Relaxed crystal structures

La4Ni2O9 (P42/nnm), relaxed in r2SCAN+U:
{"group": "P4_2/nnm", "origin": 1, "cell": {"a": 5.509, "c": 12.629}, "sites": [["La", "8m", 0.2469, 0.2469, 0.8933], ["Ni", "4e", 0.25, 0.25, 0.25], ["O", "2a", 0, 0, 0], ["O", "4g", 0, 0, 0.2285], ["O", "4d", 0, 0.5, 0.25], ["O", "8m", 0.3015, 0.3015, 0.0937]]}

Nd8Ni4O17 (I41/amd), relaxed in r2SCAN+U:
{"group": "I4_1/amd", "origin": 2, "cell": {"a": 7.638, "c": 24.903}, "sites": [["Nd", "16h", 0, 1.0009, 0.1767], ["Nd", "16h", 0, 0.494, 0.6821], ["Ni", "8c", 0, 0, 0], ["Ni", "8d", 0, 0, 0.5], ["O", "4a", 0, 0.75, 0.125], ["O", "16h", 0, 0.0582, 0.0825], ["O", "16h", 0, 0.493, 0.5874], ["O", "8e", 0, 0.25, 0.9884], ["O", "8e", 0, 0.25, 0.497], ["O", "16f", 0.2513, 0, 0]]}

BaNiO3 (R-3m), relaxed in r2SCAN+U:
{"group": "R-3m", "cell": {"a": 5.642, "c": 35.133}, "sites": [["Ba", "3b", 0, 0, 0.5], ["Ba", "6c", 0, 0, 0.2318], ["Ba", "6c", 0, 0, 0.3663], ["Ni", "3a", 0, 0, 0], ["Ni", "6c", 0, 0, 0.0683], ["Ni", "6c", 0, 0, 0.1373], ["O", "9d", 0.5, 0, 0.5], ["O", "18h", 0.1445, 0.8555, 0.1026], ["O", "18h", 0.8532, 0.1468, 0.034]]}

BaNiO3 (R-3m), relaxed in r2SCAN:
{"group": "R-3m", "cell": {"a": 5.641, "c": 35.118}, "sites": [["Ba", "3b", 0, 0, 0.5], ["Ba", "6c", 0, 0, 0.2319], ["Ba", "6c", 0, 0, 0.3663], ["Ni", "3a", 0, 0, 0], ["Ni", "6c", 0, 0, 0.0683], ["Ni", "6c", 0, 0, 0.1373], ["O", "9d", 0.5, 0, 0.5], ["O", "18h", 0.1443, 0.8557, 0.1026], ["O", "18h", 0.8533, 0.1467, 0.034]]}

BaNiO3 (R-3m), relaxed in r2SCAN+U:
{"group": "R-3m", "cell": {"a": 5.661, "c": 27.439}, "sites": [["Ba", "6c", 0, 0, 0.2104], ["Ba", "6c", 0, 0, 0.3746], ["Ni", "3a", 0, 0, 0], ["Ni", "6c", 0, 0, 0.0894], ["Ni", "3b", 0, 0, 0.5], ["O", "18h", 0.1651, 0.8349, 0.1251], ["O", "18h", 0.8547, 0.1453, 0.0436]]}

BaNiO3 (R-3m), relaxed in r2SCAN+U:
{"group": "R-3m", "cell": {"a": 5.655, "c": 56.113}, "sites": [["Ba", "6c", 0, 0, 0.1882], ["Ba", "6c", 0, 0, 0.4382], ["Ba", "6c", 0, 0, 0.2704], ["Ba", "6c", 0, 0, 0.3545], ["Ni", "3a", 0, 0, 0], ["Ni", "6c", 0, 0, 0.0426], ["Ni", "6c", 0, 0, 0.0854], ["Ni", "6c", 0, 0, 0.129], ["Ni", "3b", 0, 0, 0.5], ["O", "18h", 0.165, 0.835, 0.1464], ["O", "18h", 0.8545, 0.1455, 0.1065], ["O", "18h", 0.1466, 0.8534, 0.0638], ["O", "18h", 0.8531, 0.1469, 0.0213]]}

BaNiO3 (P63/mmc), relaxed in r2SCAN:
{"group": "P6_3/mmc", "cell": {"a": 5.621, "c": 9.123}, "sites": [["Ba", "2a", 0, 0, 0], ["Ba", "2c", "1/3", "2/3", 0.25], ["Ni", "4f", "1/3", "2/3", 0.6146], ["O", "6g", 0.5, 0, 0], ["O", "6h", 0.8092, 0.6184, 0.25]]}

SrNiO3 (C2/m), relaxed in r2SCAN+U:
{"group": "C2/m", "cell": {"a": 9.365, "b": 5.387, "c": 19.017, "beta": 103.45}, "sites": [["Sr", "4i", 0.1108, 0, 0.1848], ["Sr", "4i", 0.2853, 0, 0.4344], ["Sr", "4i", 0.3671, 0, 0.0659], ["Sr", "4i", 0.4679, 0, 0.6884], ["Ni", "2a", 0, 0, 0], ["Ni", "2c", 0, 0, 0.5], ["Ni", "4i", 0.0936, 0, 0.628], ["Ni", "4i", 0.1844, 0, 0.7565], ["Ni", "4i", 0.2749, 0, 0.8875], ["O", "4i", 0.0074, 0, 0.299], ["O", "4i", 0.1686, 0, 0.9587], ["O", "4i", 0.1933, 0, 0.5533], ["O", "4i", 0.3755, 0, 0.8102], ["O", "8j", 0.0262, 0.2299, 0.4306], ["O", "8j", 0.0945, 0.245, 0.0692], ["O", "8j", 0.1556, 0.2254, 0.8251], ["O", "8j", 0.2127, 0.2304, 0.6869]]}

BaNiO3 (R32), relaxed in r2SCAN+U:
{"group": "R32", "cell": {"a": 5.643, "c": 35.118}, "sites": [["Ba", "3b", 0, 0, 0.5], ["Ba", "6c", 0, 0, 0.232], ["Ba", "6c", 0, 0, 0.3664], ["Ni", "3a", 0, 0, 0], ["Ni", "6c", 0, 0, 0.0683], ["Ni", "6c", 0, 0, 0.1373], ["O", "9e", 0.5209, 0, 0.5], ["O", "18f", 0.1467, 0.8577, 0.1026], ["O", "18f", 0.8526, 0.1463, 0.034]]}

BaNiO3 (R-3m), relaxed in r2SCAN+U:
{"group": "R-3m", "cell": {"a": 5.644, "c": 49.466}, "sites": [["Ba", "3b", 0, 0, 0.5], ["Ba", "6c", 0, 0, 0.2129], ["Ba", "6c", 0, 0, 0.4049], ["Ba", "6c", 0, 0, 0.3093], ["Ni", "3a", 0, 0, 0], ["Ni", "6c", 0, 0, 0.0484], ["Ni", "6c", 0, 0, 0.0968], ["Ni", "6c", 0, 0, 0.1458], ["O", "9d", 0.5, 0, 0.5], ["O", "18h", 0.1445, 0.8555, 0.1212], ["O", "18h", 0.8534, 0.1466, 0.0724], ["O", "18h", 0.1472, 0.8528, 0.0241]]}
